Relaxed structures from a DFT study of one NH3 molecule in amorphous SiO2 of low density

They can include metastable forms, forms that only their symmetry keeps from distorting, and reference structures, such as a clean host or a free molecule. Many lattices were held, and may come from another functional. Learned potentials proposed many of the starting structures, and made any amorphous part.

A cell of the film with one added NH3 (3 H, 1 N, 72 O and 36 Si atoms), relaxed in r2SCAN+rVV10:
112
Lattice="12.0063 -0.0987 -0.417 -0.0958 12.1549 0.129 -0.4126 0.1279 12.502" pbc="T T T"
O 10.185 1.219 -0.21
O 7.904 2.52 -0.023
Si 7.55 4.074 0.029
O 1.938 4.308 0.1
Si 10.801 10.113 0.15
O 11.804 11.393 0.157
O 11.69 8.774 0.312
O 7.893 12.049 0.335
O 8.88 4.947 0.412
O 1.566 6.95 0.357
O 0.755 1.856 0.525
Si 0.612 3.47 0.536
Si 1.263 8.487 0.757
O 7.233 9.532 0.78
Si 7.123 7.922 0.86
O 6.434 4.294 1.182
O 9.69 10.315 1.311
Si 8.122 10.774 1.32
O 8.496 7.333 1.513
Si 9.097 5.848 1.756
O 5.849 7.529 1.783
O 0.179 3.98 1.99
O 10.651 5.954 2.148
O 1.781 8.651 2.28
Si 6.711 4.453 2.766
O 7.696 11.15 2.846
O 8.212 5.107 2.916
Si -0.036 5.206 3.004
O 1.238 6.19 3.1
Si 5.281 7.025 3.219
O 3.696 7.209 3.312
O 6.691 2.988 3.441
O 5.589 5.436 3.373
Si 2.124 7.521 3.394
O 11.718 4.409 4.014
O 8.536 1.101 4.102
Si 8.326 11.621 4.271
O 6.019 7.866 4.411
O 9.692 10.75 4.454
Si 7.474 2.231 4.632
O 8.647 8.263 4.569
O 11.289 8.597 4.776
O 1.775 8.067 4.874
Si 9.85 9.256 5.082
Si 7.339 7.592 5.302
O 8.225 3.368 5.476
Si 11.382 4.97 5.481
O 7.382 5.977 5.456
O 6.384 1.483 5.57
O 9.845 5.403 5.582
O 7.437 11.312 5.615
Si 0.535 7.944 5.906
Si 8.4 4.863 6.024
O 0.257 6.379 6.19
Si 6.481 0.066 6.348
O 4.978 11.432 6.36
O 11.632 3.782 6.519
O 9.727 9.379 6.696
O 7.361 8.22 6.816
O 3.308 9.455 7.204
O 2.523 11.983 7.221
O 0.89 8.584 7.35
Si 3.801 10.979 7.349
O 8.195 4.779 7.633
Si 8.779 8.453 7.612
O 1.346 2.097 7.764
O 6.89 0.407 7.897
O 10.791 1.645 7.914
O 9.505 7.024 7.858
Si -0.046 2.865 8.109
H 4.453 4.416 8.065
Si 2.232 8.761 8.223
Si 1.816 0.625 8.251
H 3.126 3.525 8.426
Si 8.836 5.81 8.701
Si 11.099 0.342 8.849
N 3.759 4.236 8.789
O 2.829 7.359 8.778
O 4.407 11.081 8.846
O 0.378 11.961 8.804
O 9.756 11.482 8.981
O 8.611 9.104 9.051
Si 6.913 0.34 9.53
O 2.86 0.844 9.488
O 0.124 3.663 9.495
O 9.942 5.012 9.517
O 1.964 9.698 9.546
H 4.258 3.813 9.572
O 7.763 6.478 9.686
O 5.173 6.618 9.807
Si 8.84 10.458 9.857
Si 11.358 4.563 10.076
Si 3.671 7.07 10.138
O 7.337 11.017 10.066
Si 4 12.052 10.077
O 5.472 0.702 10.218
O 11.445 0.833 10.346
O 7.972 1.302 10.318
O 0.341 5.918 10.731
Si 6.5 6.335 10.665
O 3.737 8.475 10.985
Si 2.695 9.71 11.023
O 6.505 4.785 11.167
O 2.96 6.038 11.153
O 9.578 10.172 11.251
O 3.487 11.105 11.279
O 11.076 3.849 11.503
Si 1.526 5.879 11.844
Si 11.277 0.861 11.947
Si 8.2 1.317 11.944
O 6.562 7.384 11.895
O 1.618 9.573 12.211

A cell of the film with one added NH3 (3 H, 1 N, 72 O and 36 Si atoms), relaxed in r2SCAN+rVV10:
112
Lattice="12.0063 -0.0987 -0.417 -0.0958 12.1549 0.129 -0.4126 0.1279 12.502" pbc="T T T"
O 10.187 1.223 -0.225
O 7.907 2.517 -0.022
Si 7.559 4.073 0.032
O 1.96 4.306 0.106
Si 10.802 10.118 0.15
O 11.806 11.396 0.149
O 11.69 8.779 0.307
O 7.897 12.047 0.328
O 8.889 4.94 0.423
O 1.542 6.939 0.365
O 0.758 1.859 0.516
Si 0.626 3.474 0.532
Si 1.259 8.481 0.761
O 7.244 9.527 0.777
Si 7.136 7.918 0.861
O 6.438 4.295 1.181
O 9.696 10.322 1.316
Si 8.126 10.774 1.317
O 8.506 7.329 1.52
Si 9.102 5.843 1.767
O 5.857 7.526 1.78
O 0.189 3.979 1.986
O 10.656 5.946 2.164
O 1.772 8.647 2.285
Si 6.709 4.453 2.766
O 7.692 11.152 2.841
O 8.209 5.106 2.923
Si -0.026 5.199 3.007
O 1.248 6.183 3.105
Si 5.284 7.026 3.216
O 3.7 7.219 3.31
O 6.684 2.987 3.439
O 5.586 5.436 3.371
Si 2.125 7.52 3.399
O 11.737 4.395 4.016
O 8.528 1.099 4.101
Si 8.321 11.62 4.267
O 6.023 7.863 4.409
O 9.686 10.747 4.448
Si 7.464 2.227 4.631
O 8.651 8.254 4.58
O 11.29 8.602 4.792
O 1.774 8.062 4.88
Si 9.847 9.259 5.088
Si 7.337 7.59 5.309
O 8.214 3.364 5.478
Si 11.377 4.966 5.474
O 9.839 5.4 5.547
O 7.375 5.975 5.475
O 6.372 1.475 5.563
O 7.43 11.306 5.609
Si 0.534 7.939 5.913
Si 8.404 4.859 6.021
O 0.25 6.374 6.19
Si 6.473 0.059 6.343
O 4.973 11.419 6.358
O 11.606 3.784 6.523
O 9.715 9.397 6.7
O 7.352 8.229 6.819
O 3.309 9.44 7.215
O 2.512 11.966 7.208
Si 3.794 10.967 7.348
O 0.892 8.568 7.362
O 8.236 4.768 7.633
Si 8.771 8.462 7.611
O 1.326 2.084 7.733
O 9.505 7.034 7.839
O 6.883 0.403 7.891
O 10.779 1.636 7.907
Si -0.059 2.855 8.099
H 4.338 4.476 8.063
Si 1.804 0.617 8.23
Si 2.232 8.751 8.237
H 3.082 3.508 8.473
Si 8.858 5.817 8.694
Si 11.093 0.336 8.844
N 3.696 4.244 8.82
O 2.833 7.356 8.804
O 4.395 11.083 8.846
O 0.369 11.953 8.791
O 9.75 11.477 8.984
O 8.606 9.101 9.058
Si 6.904 0.341 9.524
O 2.851 0.852 9.464
O 0.127 3.644 9.487
O 9.982 5.05 9.515
H 4.259 3.83 9.563
O 1.957 9.695 9.554
O 7.775 6.472 9.677
O 5.185 6.619 9.812
Si 8.831 10.457 9.86
Si 11.39 4.568 10.065
O 7.327 11.017 10.064
Si 3.987 12.065 10.067
O 5.462 0.71 10.206
Si 3.692 7.088 10.159
O 11.451 0.831 10.337
O 7.965 1.302 10.312
O 0.399 5.904 10.707
Si 6.518 6.333 10.663
O 3.769 8.508 10.978
Si 2.7 9.72 11.025
O 6.523 4.784 11.167
O 2.998 6.075 11.206
O 9.568 10.175 11.257
O 3.468 11.129 11.276
O 11.098 3.867 11.496
Si 11.281 0.864 11.937
Si 8.201 1.316 11.937
Si 1.55 5.88 11.855
O 6.584 7.379 11.895
O 1.633 9.557 12.219

A cell of the film with one added NH3 (3 H, 1 N, 72 O and 36 Si atoms), relaxed in r2SCAN+rVV10:
112
Lattice="12.4494 0.5335 -0.5064 0.535 12.3085 0.1234 -0.499 0.114 12.1183" pbc="T T T"
O 7.43 6.491 -0.158
O 11.743 1.983 -0.12
Si 7.765 3.275 0.047
Si 11.58 10.563 0.035
Si 4.27 9.193 0.061
O 9.129 2.73 0.711
Si 10.784 3.046 0.713
O 11.228 6.417 0.662
Si 6.363 5.675 0.766
O 2.93 9.745 0.783
O 10.361 10.135 1.01
O 6.95 4.205 1.106
O 1.255 7.713 1.195
Si 2.071 6.311 1.282
O 5.189 8.6 1.254
O 0.442 10.175 1.495
Si 1.705 9.194 1.673
O 11.553 4.05 1.807
Si 12.016 5.596 1.835
H 10.447 0.842 1.991
O 1.17 5.217 2.048
O 3.456 6.645 2.064
N 10.861 1.75 2.21
O 6.056 6.381 2.197
Si 4.847 7.442 2.345
H 11.837 1.579 2.459
Si 10.282 9.893 2.602
O 8.737 9.595 3.018
H 10.391 2.085 3.052
O 11.284 8.732 3.092
O 2.144 9.108 3.218
O 11.681 6.183 3.305
O 10.742 11.258 3.394
O 4.652 8.165 3.77
O 6.634 10.925 4.02
Si 11.716 7.567 4.129
O 3.957 10.697 4.069
Si 3.428 9.16 4.192
Si 7.937 10.025 4.359
O 9.522 0.92 4.833
Si 5.259 11.259 4.826
Si 10.363 11.637 4.928
O 4.676 0.543 5.018
O 0.755 7.264 5.215
O 7.472 8.756 5.225
O 8.985 10.867 5.296
O 10.669 7.579 5.364
O 7.013 1.636 5.521
O 2.948 8.689 5.647
O 9.014 3.311 5.717
Si 8.589 1.757 5.854
O 11.552 11.248 5.935
Si 5.592 1.233 6.178
O 5.221 10.464 6.243
Si 1.748 7.872 6.343
O 4.84 2.515 6.797
O 7.521 5.263 6.763
O 10.091 5.441 6.792
Si 10.197 7.057 6.821
Si 7.424 8.473 6.819
Si 8.87 4.41 6.899
O 6.191 7.452 7.097
O 2.362 6.66 7.223
O 8.824 7.787 7.237
O 0.936 8.957 7.219
Si 12.476 10.746 7.153
O 8.881 1.22 7.358
O 6.4 12.418 7.455
Si 5.972 10.855 7.623
O 5.189 5.007 7.7
Si 6.446 5.987 7.731
O 7.223 9.827 7.705
O 2.915 4.04 7.886
Si 4.474 3.587 7.958
O 11.261 7.385 7.964
O 0.953 11.436 8.223
O 8.788 3.627 8.318
Si 2.385 5.505 8.365
O 11.586 10.222 8.416
Si 8.658 2.059 8.742
O 0.878 5.286 8.885
O 4.984 10.707 8.878
Si 12.299 6.843 9.069
O 7.193 1.675 9.297
O 6.906 6.26 9.253
O 4.896 2.947 9.389
O 3.312 5.989 9.606
Si 12.36 9.657 9.741
O 9.818 1.745 9.778
Si 1.375 11.62 9.797
O 2.93 12.045 9.921
O 0.589 7.676 10.048
Si 5.812 1.824 10.141
Si 4.46 11.541 10.164
O 4.93 0.474 10.262
O 11.652 6.105 10.319
O -0.131 0.369 10.415
O 1.129 10.171 10.511
Si 7.624 5.93 10.647
O 9.134 6.482 10.596
Si 10.949 1.147 10.746
O 7.538 4.32 10.855
O 11.319 9.591 10.978
Si 3.335 6.437 11.144
O 3.47 8.059 11.188
Si 10.431 5.844 11.325
O 4.486 10.532 11.425
O 10.82 12.089 11.446
O 6.261 2.222 11.648
O 10.222 4.287 11.575
O 4.542 5.71 11.946
O 1.978 5.949 11.905

A cell of the film with one added NH3 (3 H, 1 N, 72 O and 36 Si atoms), relaxed in r2SCAN+rVV10:
112
Lattice="12.4494 0.5335 -0.5064 0.535 12.3085 0.1234 -0.499 0.114 12.1183" pbc="T T T"
O 5.016 5.593 -0.141
O 7.409 6.454 -0.132
O 11.681 1.891 -0.007
Si 11.561 10.521 0.031
Si 4.262 9.22 0.052
Si 7.728 3.103 0.356
Si 10.857 3.213 0.434
O 11.178 6.348 0.625
O 9.321 2.825 0.76
Si 6.339 5.673 0.804
O 2.897 9.725 0.76
O 10.334 10.092 0.996
O 6.883 4.218 1.229
Si 2.062 6.32 1.24
O 1.217 7.704 1.208
O 5.168 8.645 1.265
O 0.414 10.159 1.491
O 11.574 3.976 1.691
Si 1.68 9.189 1.67
H 7.837 0.971 1.814
Si 12.023 5.541 1.773
N 7.367 1.87 1.923
H 6.367 1.694 2.022
O 1.166 5.18 1.95
O 3.435 6.665 2.038
O 6.034 6.423 2.214
Si 4.82 7.472 2.34
Si 10.274 9.861 2.595
H 7.7 2.289 2.792
O 11.284 8.688 3.047
O 8.738 9.535 3.038
O 11.717 6.131 3.245
O 2.13 9.122 3.212
O 10.72 11.226 3.382
O 4.622 8.169 3.776
O 6.638 10.858 4.019
Si 11.691 7.514 4.083
O 3.955 10.694 4.1
Si 3.401 9.164 4.199
Si 7.948 9.969 4.386
O 9.472 0.917 4.818
Si 5.279 11.223 4.842
Si 10.348 11.645 4.904
O 4.744 0.516 5.001
O 0.691 7.249 5.248
O 10.575 7.474 5.256
O 7.483 8.723 5.289
O 8.985 10.847 5.296
O 7.029 1.692 5.572
O 2.911 8.671 5.64
O 9.061 3.32 5.77
Si 8.62 1.768 5.89
O 11.535 11.288 5.927
Si 5.61 1.219 6.193
O 5.244 10.443 6.265
Si 1.698 7.884 6.352
O 4.79 2.463 6.802
O 7.571 5.275 6.792
Si 10.235 7.054 6.781
O 10.139 5.441 6.895
Si 7.472 8.46 6.891
Si 8.91 4.412 6.957
Si 12.458 10.798 7.146
O 2.313 6.68 7.245
O 6.259 7.441 7.238
O 0.925 9.018 7.202
O 8.899 7.806 7.281
O 8.923 1.229 7.393
O 6.434 12.4 7.456
O 5.177 4.987 7.557
Si 5.991 10.845 7.645
Si 6.454 5.925 7.767
O 11.431 7.461 7.761
O 7.248 9.827 7.752
Si 4.466 3.588 7.926
O 2.908 4.048 7.888
O 0.92 11.495 8.233
O 8.796 3.632 8.373
Si 2.404 5.517 8.377
O 11.573 10.278 8.418
Si 8.664 2.062 8.779
O 4.98 10.719 8.886
O 0.918 5.296 8.962
O 7.19 1.667 9.289
O 6.819 5.991 9.329
O 4.934 3.01 9.37
Si -0.09 6.428 9.486
O 3.373 6.006 9.586
Si 12.368 9.712 9.728
Si 1.355 11.682 9.802
O 9.799 1.761 9.853
O 2.914 12.091 9.903
O 0.67 7.781 9.951
Si 5.814 1.861 10.129
O 4.899 0.522 10.216
O 11.588 6.408 10.245
Si 4.441 11.578 10.151
O -0.142 0.425 10.452
O 1.106 10.246 10.532
O 9.046 6.419 10.572
Si 7.577 5.761 10.731
Si 10.928 1.108 10.788
O 11.337 9.556 10.968
O 7.571 4.199 11.113
Si 3.363 6.46 11.127
Si 10.431 5.935 11.217
O 3.518 8.081 11.169
O 10.462 4.324 11.282
O 4.454 10.585 11.431
O 10.803 12.027 11.4
O 6.234 2.182 11.649
O 1.973 6.005 11.851

A cell of the film with one added NH3 (3 H, 1 N, 72 O and 36 Si atoms), relaxed in r2SCAN+rVV10:
112
Lattice="12.4494 0.5335 -0.5064 0.535 12.3085 0.1234 -0.499 0.114 12.1183" pbc="T T T"
O 7.384 6.488 -0.131
O 11.635 1.93 -0.012
Si 7.785 3.283 0.034
Si 4.267 9.14 0.046
Si 11.608 10.507 0.054
Si 10.781 3.225 0.438
O 9.209 2.819 0.672
O 11.177 6.372 0.682
Si 6.337 5.64 0.785
O 2.958 9.71 0.815
O 10.39 10.07 1.016
O 6.95 4.171 1.108
O 1.261 7.67 1.186
O 5.191 8.547 1.243
Si 2.055 6.261 1.291
O 0.472 10.132 1.503
O 11.476 3.978 1.712
Si 1.722 9.142 1.698
Si 11.979 5.531 1.835
O 1.129 5.156 2.028
H 5.164 11.711 1.97
O 3.442 6.591 2.072
O 6.028 6.328 2.219
Si 4.83 7.405 2.357
H 3.628 0.524 2.521
H 5.257 0.784 2.493
Si 10.319 9.854 2.616
N 5.072 12.38 2.736
O 8.777 9.556 3.032
O 11.306 8.655 3.063
O 2.146 9.004 3.239
O 11.676 6.099 3.313
O 10.805 11.197 3.412
O 4.653 8.13 3.776
O 6.726 10.96 3.972
Si 11.689 7.504 4.13
O 3.892 10.652 4.057
Si 3.43 9.119 4.226
Si 7.972 10.021 4.365
Si 5.249 11.442 4.544
O 9.526 0.907 4.821
Si 10.4 11.636 4.92
O 4.686 0.672 5.034
O 7.462 8.747 5.203
O 0.699 7.214 5.281
O 10.583 7.514 5.312
O 9.044 10.826 5.309
O 7.051 1.667 5.56
O 2.947 8.613 5.666
O 9.062 3.318 5.764
Si 8.637 1.757 5.859
O 5.252 10.621 6.048
O 11.587 11.298 5.955
Si 5.619 1.272 6.205
Si 1.719 7.853 6.372
O 4.89 2.564 6.834
O 7.5 5.218 6.814
Si 10.159 7.082 6.812
Si 7.38 8.482 6.794
O 10.067 5.467 6.892
Si 8.874 4.399 6.95
O 6.173 7.425 7.066
O 8.794 7.819 7.243
O 0.951 8.993 7.223
Si 12.503 10.79 7.168
O 2.327 6.641 7.262
O 8.94 1.213 7.37
Si 5.896 10.899 7.488
O 6.4 12.453 7.477
Si 6.427 5.985 7.747
O 7.114 9.829 7.66
O 5.16 5.021 7.781
O 2.9 4.005 7.922
O 11.295 7.47 7.873
Si 4.472 3.583 8.008
O 0.977 11.475 8.273
O 8.808 3.609 8.366
Si 2.358 5.47 8.384
O 11.613 10.279 8.44
Si 8.682 2.034 8.751
O 4.884 10.757 8.754
O 0.84 5.279 8.902
Si 12.316 6.941 8.997
O 7.211 1.651 9.293
O 6.882 6.298 9.268
O 4.895 2.91 9.433
O 3.286 5.933 9.629
Si 12.398 9.691 9.744
O 9.809 1.732 9.839
Si 1.385 11.664 9.847
O 0.668 7.744 9.952
O 2.938 12.092 9.989
Si 5.835 1.777 10.14
Si 4.459 11.515 10.118
O 4.97 0.413 10.289
O 11.632 6.362 10.309
O -0.122 0.407 10.495
O 9.081 6.576 10.625
O 1.146 10.216 10.565
Si 7.589 5.973 10.662
Si 10.93 1.101 10.799
O 7.563 4.355 10.866
O 11.367 9.544 10.983
Si 3.311 6.375 11.163
O 3.44 7.996 11.203
O 10.341 4.376 11.318
Si 10.43 5.987 11.269
O 4.481 10.46 11.362
O 10.84 12.02 11.44
O 6.322 2.193 11.646
O 1.956 5.881 11.92
O 4.52 5.646 11.962

A cell of the film with one added NH3 (3 H, 1 N, 72 O and 36 Si atoms), relaxed in r2SCAN+rVV10:
112
Lattice="12.4494 0.5335 -0.5064 0.535 12.3085 0.1234 -0.499 0.114 12.1183" pbc="T T T"
O 5.037 5.604 -0.109
O 7.41 6.543 -0.099
O 11.623 1.968 0.061
Si 7.803 3.344 0.098
Si 4.243 9.219 0.1
Si 11.593 10.545 0.096
Si 10.796 3.279 0.487
O 9.225 2.894 0.739
O 11.154 6.418 0.733
Si 6.357 5.71 0.827
O 2.853 9.71 0.76
O 10.381 9.976 1.006
O 6.966 4.244 1.157
Si 2.053 6.312 1.324
O 1.209 7.695 1.308
O 5.118 8.62 1.326
O 0.421 10.182 1.593
Si 1.677 9.193 1.732
O 11.484 4.025 1.764
Si 11.992 5.574 1.859
O 1.133 5.168 2.005
O 3.43 6.62 2.134
O 6.038 6.406 2.255
Si 4.81 7.447 2.407
Si 10.277 9.853 2.612
O 8.73 9.549 3.034
O 11.282 8.704 3.142
O 11.713 6.143 3.339
O 2.176 9.124 3.257
O 10.71 11.244 3.358
O 4.648 8.158 3.84
O 6.629 10.885 4.064
Si 11.716 7.537 4.165
O 3.965 10.706 4.167
Si 3.436 9.169 4.256
Si 7.951 10.003 4.381
O 9.518 0.925 4.866
Si 5.286 11.249 4.905
Si 10.363 11.65 4.889
O 4.74 0.536 5.098
O 0.745 7.24 5.277
O 7.511 8.738 5.272
O 8.99 10.872 5.29
O 10.64 7.509 5.372
O 7.048 1.7 5.663
O 2.95 8.671 5.697
O 9.092 3.325 5.813
Si 8.648 1.771 5.92
O 11.553 11.227 5.882
Si 5.632 1.228 6.275
O 5.247 10.462 6.328
Si 1.733 7.883 6.393
O 4.809 2.471 6.908
O 7.567 5.252 6.853
O 10.15 5.45 6.942
Si 10.238 7.068 6.871
Si 7.46 8.461 6.862
Si 8.926 4.415 6.996
O 6.221 7.438 7.122
Si 12.476 10.806 7.13
O 0.939 8.999 7.233
O 2.342 6.667 7.285
O 8.858 7.777 7.301
O 8.969 1.236 7.431
O 6.452 12.4 7.534
O 5.209 4.988 7.73
Si 6.016 10.839 7.703
Si 6.46 5.983 7.776
O 7.262 9.804 7.762
O 11.365 7.48 7.924
H 1.612 1.563 7.959
Si 4.485 3.585 8.041
O 2.915 4.045 7.987
O 0.915 11.544 8.127
H 0.068 1.836 8.439
O 8.851 3.634 8.414
Si 2.403 5.536 8.442
O 11.606 10.319 8.419
N 0.984 1.523 8.763
Si 8.685 2.064 8.809
O 0.908 5.347 9.03
O 5.059 10.698 8.98
O 7.192 1.713 9.302
O 6.869 6.282 9.31
H 1.317 2.216 9.436
O 4.898 2.964 9.488
Si -0.068 6.508 9.596
O 3.37 6.004 9.654
Si 1.401 11.96 9.675
O 9.774 1.761 9.927
O 3.026 12.134 9.932
O 0.729 7.858 9.984
Si 5.85 1.837 10.205
Si 0.056 9.322 10.219
Si 4.499 11.56 10.237
O 5.003 0.476 10.357
O 11.672 6.474 10.396
O 1.241 10.399 10.357
O -0.203 0.36 10.612
O 9.102 6.609 10.634
Si 7.609 6.007 10.7
Si 10.876 1.106 10.905
O 7.598 4.396 10.921
O 11.496 9.698 10.978
Si 3.362 6.474 11.188
O 3.529 8.086 11.203
Si 10.449 6.044 11.311
O 10.391 4.427 11.357
O 4.483 10.573 11.518
O 10.705 12.083 11.594
O 6.356 2.255 11.693
O 1.984 6.015 11.931

A cell of the film with one added NH3 (3 H, 1 N, 72 O and 36 Si atoms), relaxed in r2SCAN+rVV10:
112
Lattice="12.4494 0.5335 -0.5064 0.535 12.3085 0.1234 -0.499 0.114 12.1183" pbc="T T T"
O 7.331 6.499 -0.202
O 11.589 1.937 -0.099
H 3.635 3.221 -0.097
Si 7.74 3.288 -0.013
Si 4.233 9.173 0.007
Si 11.541 10.518 -0.028
H 2.672 1.927 0.144
Si 10.734 3.229 0.354
O 9.169 2.821 0.611
O 11.122 6.378 0.583
Si 6.294 5.649 0.725
O 2.875 9.684 0.717
O 10.316 10.092 0.933
O 6.918 4.191 1.057
Si 2.006 6.274 1.196
O 1.182 7.669 1.154
O 5.131 8.561 1.209
O 0.397 10.137 1.431
O 11.432 3.985 1.623
Si 1.65 9.154 1.619
Si 11.942 5.536 1.725
O 1.087 5.137 1.889
O 3.383 6.595 1.999
O 5.976 6.336 2.157
Si 4.771 7.403 2.295
Si 10.246 9.874 2.533
O 11.224 8.669 2.985
O 8.699 9.584 2.954
O 11.663 6.119 3.201
O 2.096 9.073 3.16
O 10.737 11.212 3.332
O 4.582 8.115 3.723
Si 11.639 7.511 4.032
O 3.919 10.658 4.024
O 6.593 10.895 3.97
Si 3.372 9.129 4.143
Si 7.916 10.02 4.303
O 9.473 0.928 4.749
Si 5.221 11.228 4.779
Si 10.338 11.657 4.838
O 4.646 0.515 4.963
O 0.643 7.244 5.191
O 10.533 7.476 5.214
O 7.462 8.752 5.181
O 8.965 10.871 5.223
O 6.976 1.642 5.488
O 2.878 8.645 5.586
O 8.979 3.32 5.689
Si 8.564 1.758 5.786
O 11.514 11.295 5.879
Si 5.555 1.213 6.123
O 5.179 10.439 6.2
Si 1.657 7.871 6.295
O 4.779 2.489 6.736
O 7.497 5.266 6.74
Si 10.161 7.046 6.727
O 10.063 5.433 6.826
Si 7.404 8.472 6.773
Si 8.837 4.399 6.882
O 6.165 7.452 7.034
Si 12.434 10.797 7.094
O 2.266 6.655 7.182
O 8.81 7.791 7.199
O 0.894 9.007 7.151
O 8.865 1.216 7.296
O 6.357 12.4 7.403
O 5.128 5.001 7.584
Si 5.925 10.84 7.581
Si 6.384 5.982 7.664
O 11.334 7.445 7.741
O 7.183 9.816 7.669
O 2.871 4.02 7.848
Si 4.439 3.573 7.888
O 0.902 11.485 8.196
O 8.742 3.61 8.294
Si 2.348 5.492 8.313
O 11.546 10.272 8.362
Si 8.62 2.034 8.684
O 4.93 10.696 8.834
O 0.853 5.278 8.885
Si 12.301 6.943 8.924
O 7.163 1.648 9.245
O 6.779 6.248 9.209
O 4.904 2.96 9.318
O 3.302 5.975 9.535
O 9.778 1.738 9.742
Si 12.335 9.699 9.671
Si 1.339 11.669 9.765
O 0.623 7.759 9.89
O 2.899 12.069 9.879
Si 5.778 1.814 10.09
Si 4.424 11.545 10.123
O 4.936 0.444 10.193
O 11.564 6.371 10.208
O -0.148 0.429 10.419
O 9.016 6.576 10.525
O 1.074 10.231 10.488
Si 7.526 5.965 10.593
Si 10.892 1.111 10.711
H 2.292 2.7 10.779
O 7.528 4.357 10.819
O 11.304 9.545 10.911
Si 3.305 6.425 11.073
O 3.469 8.039 11.119
O 10.291 4.378 11.229
Si 10.367 5.989 11.172
O 10.799 12.027 11.342
O 4.434 10.528 11.384
O 6.276 2.216 11.587
N 2.835 2.454 11.606
O 1.926 5.955 11.809
O 4.472 5.652 11.901

A cell of the film with one added NH3 (3 H, 1 N, 72 O and 36 Si atoms), relaxed in r2SCAN+rVV10:
112
Lattice="12.5069 0.0057 0.1266 0.0006 11.9632 -0.1631 0.1262 -0.1593 12.4645" pbc="T T T"
Si 12.14 10.387 0.125
O 6.87 11.574 0.171
O 3.557 3.101 0.402
O 6.096 5.626 0.353
H 12.419 1.915 0.622
Si 3.851 1.545 0.759
O 0.547 11.471 0.813
Si 6.765 1.147 0.879
Si 7.363 6.441 0.931
O 3.154 5.619 1.059
Si 12.027 5.699 1.133
Si 2.388 7.045 1.088
O 11.168 9.567 1.131
O 0.799 6.668 1.162
O 5.28 1.374 1.524
Si 9.614 1.097 1.631
O 2.644 0.991 1.664
O 8.392 5.417 1.655
O 10.766 6.48 1.761
O 8.017 1.37 1.873
O 12.166 4.282 1.929
O 6.932 7.549 2.044
Si 1.562 11.874 2.009
O 10.039 11.675 2.217
O 2.886 7.961 2.312
Si 10.211 10.071 2.345
O 10.45 2.285 2.351
O 8.738 9.4 2.377
O 2.306 10.555 2.556
Si 9.559 5.892 2.683
Si 11.19 3.539 3.012
Si 7.931 8.225 3.143
O 0.681 0.651 3.301
Si 2.395 9.132 3.32
O 10.113 4.636 3.532
O 8.984 7.067 3.622
O 10.948 9.574 3.689
O 0.928 8.669 3.795
O 12.13 3.017 4.19
O 7.127 8.727 4.434
Si 0.238 1.599 4.527
O 3.405 9.293 4.56
Si 12.088 9.069 4.699
O 1.515 1.967 5.428
O 11.61 0.843 5.5
O 11.623 7.779 5.555
O 12.399 10.318 5.681
O 9.831 10.974 5.93
Si 6.862 8.925 6.017
Si 3.818 9.422 6.118
Si 11.355 11.457 6.171
O 5.287 8.778 6.302
O 7.328 10.422 6.452
O 3.824 10.975 6.596
O 7.731 7.864 6.909
Si 1.767 2.363 6.974
O 2.766 8.603 7.014
O 12.331 5.721 7.135
Si 11.73 7.235 7.079
Si 8.742 10.837 7.12
O 1.853 3.959 7.175
O 3.118 1.548 7.358
O 10.244 7.241 7.698
Si 3.091 -0.015 7.822
O 0.264 8.164 7.805
O 11.528 11.694 7.756
O 0.548 1.87 7.921
Si 1.044 5.135 7.921
O 1.565 11.456 7.864
Si 8.894 8.047 8.048
O 8.667 0.256 8.085
O 9.199 9.638 8.121
O 2.096 6.346 8.177
Si 1.85 7.959 8.156
Si 0.294 0.38 8.552
O 3.734 -0.056 9.281
O 0.433 4.611 9.357
O 8.421 7.529 9.496
Si 8.851 0.738 9.615
O 2.252 8.598 9.603
O 7.941 2.063 9.706
O 10.341 1.139 10.049
O 0.172 0.454 10.132
O 5.338 1.909 10.096
O 5.846 11.256 10.292
Si 4.719 0.438 10.416
O 8.41 11.473 10.417
O 6.692 4.179 10.538
Si 6.732 2.572 10.616
O 6.144 6.794 10.551
O 0.854 6.776 10.697
Si 0.64 5.198 10.844
Si 7.507 7.665 10.807
Si 1.687 8.111 11.043
O 7.203 9.207 11.143
Si 7.138 10.807 11.139
O 4.285 4.928 11.151
Si 5.833 5.357 11.234
Si 11.285 0.641 11.296
H 0.699 2.15 11.497
O 1.832 4.353 11.571
O 11.347 11.018 11.559
O 0.735 9.207 11.702
O 3.969 0.528 11.848
O 11.912 5.078 12.034
N 12.325 2.002 12.118
O 6.98 2.063 12.133
O 8.21 7.002 12.118
H 11.818 2.893 12.175
O 2.797 7.691 12.156
Si 3.284 4.391 12.3
O 10.109 0.991 12.54
